Relaxed crystal structures

Sr6ZrO8 (Fm-3m), relaxed in PBE0:
{"group": "Fm-3m", "cell": {"a": 10.129}, "sites": [["Sr", "24d", 0, 0.25, 0.25], ["Zr", "4a", 0, 0, 0], ["O", "8c", 0.25, 0.25, 0.25], ["O", "24e", 0.2106, 0, 0]]}

Sr23BeZr4O32 (Cm), relaxed in PBE0:
{"group": "Cm", "cell": {"a": 14.348, "b": 14.313, "c": 10.086, "beta": 89.27}, "sites": [["Be", "2a", 0.0768, 0, 0.0641], ["Sr", "2a", 0.5017, 0, -0.0002], ["Sr", "2a", -0.0046, 0, 0.4954], ["Sr", "2a", 0.4984, 0, 0.5005], ["Sr", "4b", 0.2394, 0.2511, -0.0013], ["Sr", "4b", 0.2536, 0.2564, 0.5011], ["Sr", "4b", 0.1331, 0.1283, 0.2613], ["Sr", "4b", 0.379, 0.1273, 0.2503], ["Sr", "4b", 0.6295, 0.1225, 0.2533], ["Sr", "4b", 0.8853, 0.1253, 0.2232], ["Sr", "4b", 0.1188, 0.1212, 0.7535], ["Sr", "4b", 0.373, 0.1268, 0.7483], ["Sr", "4b", 0.6241, 0.1248, 0.7478], ["Sr", "4b", 0.8781, 0.1223, 0.7598], ["Zr", "2a", 0.2568, 0, 0.0024], ["Zr", "2a", 0.7482, 0, -0.0027], ["Zr", "4b", 0.0006, 0.2486, 0.4996], ["O", "2a", 0.0195, 0, 0.2003], ["O", "2a", -0.0012, 0, 0.7266], ["O", "2a", 0.5012, 0, 0.2506], ["O", "2a", 0.4974, 0, 0.7499], ["O", "4b", 0.2542, 0.2516, 0.2477], ["O", "4b", 0.2465, 0.2484, 0.7507], ["O", "2a", 0.2558, 0, 0.2138], ["O", "2a", 0.2489, 0, 0.7946], ["O", "2a", 0.7563, 0, 0.2083], ["O", "2a", 0.7488, 0, 0.7867], ["O", "4b", 0.1316, 0.0906, 0.0147], ["O", "4b", 0.3504, 0.1078, -0.0002], ["O", "4b", 0.6376, 0.1044, 0.001], ["O", "4b", 0.839, 0.1137, -0.0056], ["O", "4b", 0.006, 0.2501, 0.2873], ["O", "4b", -0.0011, 0.2497, 0.711], ["O", "4b", 0.106, 0.1442, 0.5013], ["O", "4b", 0.8972, 0.1439, 0.4928], ["O", "4b", 0.3948, 0.1464, 0.4992], ["O", "4b", 0.6052, 0.1438, 0.5001]]}

Sr23ZnZr4O32 (Cm), relaxed in PBE0:
{"group": "Cm", "cell": {"a": 14.337, "b": 14.261, "c": 10.108, "beta": 89.72}, "sites": [["Zn", "2a", 0.0506, 0, 0.5356], ["Sr", "2a", 0.5018, 0, 0.0002], ["Sr", "2a", -0.0032, 0, -0.0028], ["Sr", "2a", 0.5031, 0, 0.4994], ["Sr", "4b", 0.2536, 0.252, 0.0015], ["Sr", "4b", 0.2471, 0.241, 0.4991], ["Sr", "4b", 0.1211, 0.1213, 0.2495], ["Sr", "4b", 0.3753, 0.1254, 0.248], ["Sr", "4b", 0.6256, 0.1269, 0.2499], ["Sr", "4b", 0.8751, 0.1205, 0.2613], ["Sr", "4b", 0.1244, 0.1278, 0.7586], ["Sr", "4b", 0.3756, 0.125, 0.7523], ["Sr", "4b", 0.6255, 0.1257, 0.7491], ["Sr", "4b", 0.8734, 0.1218, 0.7363], ["Zr", "2a", 0.2501, 0, 0.0008], ["Zr", "2a", 0.7508, 0, -0.0013], ["Zr", "4b", -0.0059, 0.2493, 0.5003], ["O", "2a", -0.0015, 0, 0.2339], ["O", "2a", 0.0049, 0, 0.7276], ["O", "2a", 0.501, 0, 0.2502], ["O", "2a", 0.5011, 0, 0.7494], ["O", "4b", 0.2493, 0.248, 0.2507], ["O", "4b", 0.2496, 0.2488, 0.7489], ["O", "2a", 0.2506, 0, 0.2112], ["O", "2a", 0.2497, 0, 0.7899], ["O", "2a", 0.7485, 0, 0.2101], ["O", "2a", 0.7484, 0, 0.7861], ["O", "4b", 0.1449, 0.1052, 0.0003], ["O", "4b", 0.3563, 0.1052, 0], ["O", "4b", 0.6451, 0.1062, -0.0008], ["O", "4b", 0.8555, 0.1045, -0.0044], ["O", "4b", -0.0001, 0.2478, 0.2915], ["O", "4b", -0.001, 0.2482, 0.7101], ["O", "4b", 0.0976, 0.126, 0.5027], ["O", "4b", 0.8832, 0.1566, 0.4996], ["O", "4b", 0.3971, 0.1413, 0.5004], ["O", "4b", 0.606, 0.1514, 0.4999]]}

Sr23ZnZr4O32 (Cm), relaxed in r2SCAN:
{"group": "Cm", "cell": {"a": 14.36, "b": 14.28, "c": 10.121, "beta": 89.71}, "sites": [["Zn", "2a", 0.0513, 0, 0.5353], ["Sr", "2a", 0.5018, 0, 0.0002], ["Sr", "2a", -0.003, 0, -0.0034], ["Sr", "2a", 0.5037, 0, 0.4994], ["Sr", "4b", 0.2536, 0.2518, 0.0014], ["Sr", "4b", 0.2469, 0.2405, 0.4991], ["Sr", "4b", 0.1211, 0.1212, 0.2497], ["Sr", "4b", 0.3754, 0.1253, 0.2481], ["Sr", "4b", 0.6256, 0.127, 0.2497], ["Sr", "4b", 0.875, 0.1204, 0.2612], ["Sr", "4b", 0.1243, 0.1277, 0.7585], ["Sr", "4b", 0.3756, 0.125, 0.7522], ["Sr", "4b", 0.6255, 0.1258, 0.7492], ["Sr", "4b", 0.8733, 0.1216, 0.7362], ["Zr", "2a", 0.2501, 0, 0.0009], ["Zr", "2a", 0.7508, 0, -0.0013], ["Zr", "4b", -0.0061, 0.2493, 0.5003], ["O", "2a", -0.0015, 0, 0.2336], ["O", "2a", 0.0049, 0, 0.7274], ["O", "2a", 0.5011, 0, 0.2502], ["O", "2a", 0.5011, 0, 0.7494], ["O", "4b", 0.2493, 0.248, 0.2507], ["O", "4b", 0.2497, 0.2488, 0.7488], ["O", "2a", 0.2507, 0, 0.2119], ["O", "2a", 0.2495, 0, 0.7894], ["O", "2a", 0.7483, 0, 0.2104], ["O", "2a", 0.7483, 0, 0.7857], ["O", "4b", 0.1448, 0.1055, 0.0006], ["O", "4b", 0.3565, 0.1053, 0], ["O", "4b", 0.6449, 0.1065, -0.0009], ["O", "4b", 0.8557, 0.1047, -0.0044], ["O", "4b", -0.0001, 0.2478, 0.2911], ["O", "4b", -0.0011, 0.2482, 0.7106], ["O", "4b", 0.0976, 0.1258, 0.5029], ["O", "4b", 0.8828, 0.1566, 0.4995], ["O", "4b", 0.3969, 0.141, 0.5004], ["O", "4b", 0.6062, 0.1513, 0.4999]]}

Sr23HgZr4O32 (Amm2), relaxed in r2SCAN:
{"group": "Amm2", "cell": {"a": 10.154, "b": 14.373, "c": 14.349}, "sites": [["Sr", "2a", 0, 0, 0], ["Sr", "2a", 0, 0, 0.495], ["Sr", "2b", 0.5, 0, 0.0015], ["Sr", "4d", 0, 0.2469, 0.2539], ["Sr", "4e", 0.5, 0.2455, 0.7458], ["Sr", "8f", 0.2405, 0.1265, 0.6206], ["Sr", "8f", 0.2478, 0.1249, 0.8728], ["Sr", "8f", 0.2493, 0.1255, 0.1241], ["Sr", "8f", 0.2629, 0.1203, 0.3743], ["Hg", "2b", 0.5, 0, 0.5744], ["Zr", "2a", 0, 0, 0.2499], ["Zr", "2a", 0, 0, 0.7487], ["Zr", "4e", 0.5, 0.2462, 0.9913], ["O", "4c", 0.2107, 0, 0.7473], ["O", "4c", 0.2121, 0, 0.2474], ["O", "4c", 0.2429, 0, 0.5011], ["O", "4c", 0.2502, 0, 0.9988], ["O", "4d", 0, 0.1045, 0.3542], ["O", "4d", 0, 0.1047, 0.8549], ["O", "4d", 0, 0.106, 0.1436], ["O", "4d", 0, 0.1063, 0.6444], ["O", "4e", 0.5, 0.1402, 0.6025], ["O", "4e", 0.5, 0.1401, 0.8932], ["O", "4e", 0.5, 0.1476, 0.1038], ["O", "4e", 0.5, 0.1571, 0.3844], ["O", "8f", 0.2502, 0.2495, 0.7482], ["O", "8f", 0.2906, 0.25, 0.4973]]}

Sr23HgZr4O32 (Amm2), relaxed in PBE0:
{"group": "Amm2", "cell": {"a": 10.145, "b": 14.35, "c": 14.326}, "sites": [["Sr", "2a", 0, 0, 0], ["Sr", "2a", 0, 0, 0.4944], ["Sr", "2b", 0.5, 0, 0.0011], ["Sr", "4d", 0, 0.2466, 0.254], ["Sr", "4e", 0.5, 0.2452, 0.7456], ["Sr", "8f", 0.2395, 0.1266, 0.6204], ["Sr", "8f", 0.2477, 0.1249, 0.8727], ["Sr", "8f", 0.2495, 0.1254, 0.1241], ["Sr", "8f", 0.2632, 0.1204, 0.3743], ["Hg", "2b", 0.5, 0, 0.5757], ["Zr", "2a", 0, 0, 0.2497], ["Zr", "2a", 0, 0, 0.7487], ["Zr", "4e", 0.5, 0.2462, 0.9911], ["O", "4c", 0.2101, 0, 0.7473], ["O", "4c", 0.2117, 0, 0.2474], ["O", "4c", 0.2428, 0, 0.501], ["O", "4c", 0.2501, 0, 0.9987], ["O", "4d", 0, 0.1043, 0.3538], ["O", "4d", 0, 0.1046, 0.8547], ["O", "4d", 0, 0.1057, 0.1437], ["O", "4d", 0, 0.1061, 0.6445], ["O", "4e", 0.5, 0.1394, 0.602], ["O", "4e", 0.5, 0.1402, 0.8934], ["O", "4e", 0.5, 0.1479, 0.1035], ["O", "4e", 0.5, 0.1577, 0.3841], ["O", "8f", 0.2501, 0.2494, 0.748], ["O", "8f", 0.2912, 0.25, 0.4973]]}

LiSr23Zr4O32 (Cm), relaxed in PBE0:
{"group": "Cm", "cell": {"a": 14.333, "b": 14.279, "c": 10.115, "beta": 89.82}, "sites": [["Li", "2a", 0.0356, 0, 0.5369], ["Sr", "2a", 0.5008, 0, 0.0004], ["Sr", "2a", -0.0009, 0, -0.0037], ["Sr", "2a", 0.5006, 0, 0.5], ["Sr", "4b", 0.251, 0.2504, 0.0009], ["Sr", "4b", 0.2468, 0.2432, 0.4997], ["Sr", "4b", 0.1216, 0.1208, 0.2525], ["Sr", "4b", 0.3752, 0.1259, 0.2482], ["Sr", "4b", 0.626, 0.126, 0.2487], ["Sr", "4b", 0.8766, 0.1214, 0.255], ["Sr", "4b", 0.124, 0.1244, 0.752], ["Sr", "4b", 0.3755, 0.1257, 0.7527], ["Sr", "4b", 0.626, 0.1254, 0.7512], ["Sr", "4b", 0.8757, 0.1222, 0.7432], ["Zr", "2a", 0.2498, 0, 0.0007], ["Zr", "2a", 0.751, 0, -0.0006], ["Zr", "4b", 0.0012, 0.2506, 0.5006], ["O", "2a", -0.0011, 0, 0.235], ["O", "2a", 0.0028, 0, 0.7383], ["O", "2a", 0.5005, 0, 0.2509], ["O", "2a", 0.5007, 0, 0.7495], ["O", "4b", 0.2495, 0.249, 0.2514], ["O", "4b", 0.2499, 0.2495, 0.7486], ["O", "2a", 0.2508, 0, 0.2117], ["O", "2a", 0.2509, 0, 0.7897], ["O", "2a", 0.7497, 0, 0.2105], ["O", "2a", 0.7497, 0, 0.7878], ["O", "4b", 0.1454, 0.1052, 0.0001], ["O", "4b", 0.3562, 0.1055, 0.0004], ["O", "4b", 0.6448, 0.1056, -0.0002], ["O", "4b", 0.8551, 0.1052, -0.0023], ["O", "4b", 0.0008, 0.2492, 0.2914], ["O", "4b", 0.0001, 0.2498, 0.7103], ["O", "4b", 0.0993, 0.1385, 0.5028], ["O", "4b", 0.8853, 0.1542, 0.4998], ["O", "4b", 0.3952, 0.1442, 0.5005], ["O", "4b", 0.6056, 0.1468, 0.5001]]}

Sr23AgZr4O32 (Cmmm), relaxed in PBE0:
{"group": "Cmmm", "cell": {"a": 14.17, "b": 14.338, "c": 10.159}, "sites": [["Ag", "2a", 0, 0, 0], ["Sr", "2b", 0.5, 0, 0], ["Sr", "2c", 0.5, 0, 0.5], ["Sr", "2d", 0, 0, 0.5], ["Sr", "4e", 0.25, 0.25, 0], ["Sr", "4f", 0.25, 0.25, 0.5], ["Sr", "16r", 0.1212, 0.1239, 0.2469], ["Sr", "16r", 0.1263, 0.3752, 0.2518], ["Zr", "4g", 0.2478, 0, 0], ["Zr", "4j", 0, 0.2502, 0.5], ["O", "4k", 0, 0, 0.2607], ["O", "4l", 0, 0.5, 0.2484], ["O", "8m", 0.25, 0.25, 0.2469], ["O", "8n", 0, 0.252, 0.2897], ["O", "8o", 0.2479, 0, 0.2083], ["O", "8p", 0.1363, 0.1033, 0], ["O", "8p", 0.1482, 0.3948, 0], ["O", "8q", 0.1056, 0.1463, 0.5], ["O", "8q", 0.1063, 0.3567, 0.5]]}

Sr23HgZr4O32 (Cmmm), no spin, relaxed in PBE0:
{"group": "Cmmm", "cell": {"a": 14.342, "b": 14.297, "c": 10.081}, "sites": [["Hg", "2a", 0, 0, 0], ["Sr", "2b", 0.5, 0, 0], ["Sr", "2c", 0.5, 0, 0.5], ["Sr", "2d", 0, 0, 0.5], ["Sr", "4e", 0.25, 0.25, 0], ["Sr", "4f", 0.25, 0.25, 0.5], ["Sr", "16r", 0.125, 0.1233, 0.2452], ["Sr", "16r", 0.1249, 0.3745, 0.2511], ["Zr", "4h", 0.2493, 0, 0.5], ["Zr", "4i", 0, 0.2501, 0], ["O", "4k", 0, 0, 0.245], ["O", "4l", 0, 0.5, 0.2498], ["O", "8m", 0.25, 0.25, 0.2491], ["O", "8n", 0, 0.2491, 0.2105], ["O", "8o", 0.2507, 0, 0.2885], ["O", "8p", 0.1049, 0.3543, 0], ["O", "8p", 0.1067, 0.1443, 0], ["O", "8q", 0.1448, 0.3945, 0.5], ["O", "8q", 0.1441, 0.1046, 0.5]]}

Sr23Zr4GeO32 (Cm), relaxed in PBE0:
{"group": "Cm", "cell": {"a": 14.382, "b": 14.319, "c": 10.119, "beta": 89.58}, "sites": [["Ge", "2a", 0.039, 0, 0.0242], ["Sr", "2a", 0.5011, 0, -0.0005], ["Sr", "2a", -0.0071, 0, 0.4911], ["Sr", "2a", 0.4982, 0, 0.5006], ["Sr", "4b", 0.2387, 0.2511, -0.0019], ["Sr", "4b", 0.2533, 0.257, 0.5013], ["Sr", "4b", 0.132, 0.1269, 0.2605], ["Sr", "4b", 0.3779, 0.127, 0.2506], ["Sr", "4b", 0.627, 0.1232, 0.2524], ["Sr", "4b", 0.8799, 0.1266, 0.2297], ["Sr", "4b", 0.1213, 0.1218, 0.7441], ["Sr", "4b", 0.3738, 0.1271, 0.749], ["Sr", "4b", 0.6248, 0.1244, 0.7478], ["Sr", "4b", 0.8804, 0.1216, 0.7639], ["Zr", "2a", 0.2566, 0, 0.0033], ["Zr", "2a", 0.7473, 0, -0.001], ["Zr", "4b", -0.0001, 0.249, 0.4991], ["O", "2a", 0.0154, 0, 0.219], ["O", "2a", 0.0013, 0, 0.7192], ["O", "2a", 0.5, 0, 0.2506], ["O", "2a", 0.4976, 0, 0.7496], ["O", "4b", 0.2525, 0.2511, 0.2486], ["O", "4b", 0.2479, 0.2491, 0.75], ["O", "2a", 0.255, 0, 0.2129], ["O", "2a", 0.2486, 0, 0.7951], ["O", "2a", 0.7534, 0, 0.21], ["O", "2a", 0.7499, 0, 0.7887], ["O", "4b", 0.1352, 0.0959, 0.0124], ["O", "4b", 0.3507, 0.1069, 0.0003], ["O", "4b", 0.6366, 0.1044, 0.0005], ["O", "4b", 0.8369, 0.1141, -0.0018], ["O", "4b", 0.004, 0.2498, 0.2876], ["O", "4b", -0.0003, 0.2495, 0.7103], ["O", "4b", 0.1061, 0.1453, 0.4996], ["O", "4b", 0.8963, 0.1447, 0.4927], ["O", "4b", 0.3943, 0.1462, 0.4995], ["O", "4b", 0.6044, 0.1435, 0.4997]]}

Sr23HgZr4O32 (Cmmm), relaxed in PBE0:
{"group": "Cmmm", "cell": {"a": 14.297, "b": 14.342, "c": 10.08}, "sites": [["Sr", "2a", 0, 0, 0], ["Sr", "2b", 0.5, 0, 0], ["Sr", "2c", 0.5, 0, 0.5], ["Sr", "4e", 0.25, 0.25, 0], ["Sr", "4f", 0.25, 0.25, 0.5], ["Sr", "16r", 0.1233, 0.125, 0.2548], ["Sr", "16r", 0.1255, 0.3751, 0.2489], ["Hg", "2d", 0, 0, 0.5], ["Zr", "4h", 0.2501, 0, 0.5], ["Zr", "4i", 0, 0.2493, 0], ["O", "4k", 0, 0, 0.255], ["O", "4l", 0, 0.5, 0.2502], ["O", "8m", 0.25, 0.25, 0.2509], ["O", "8n", 0, 0.2507, 0.2115], ["O", "8o", 0.2491, 0, 0.2895], ["O", "8p", 0.1046, 0.1441, 0], ["O", "8p", 0.1055, 0.3552, 0], ["O", "8q", 0.1443, 0.1067, 0.5], ["O", "8q", 0.1456, 0.3951, 0.5]]}
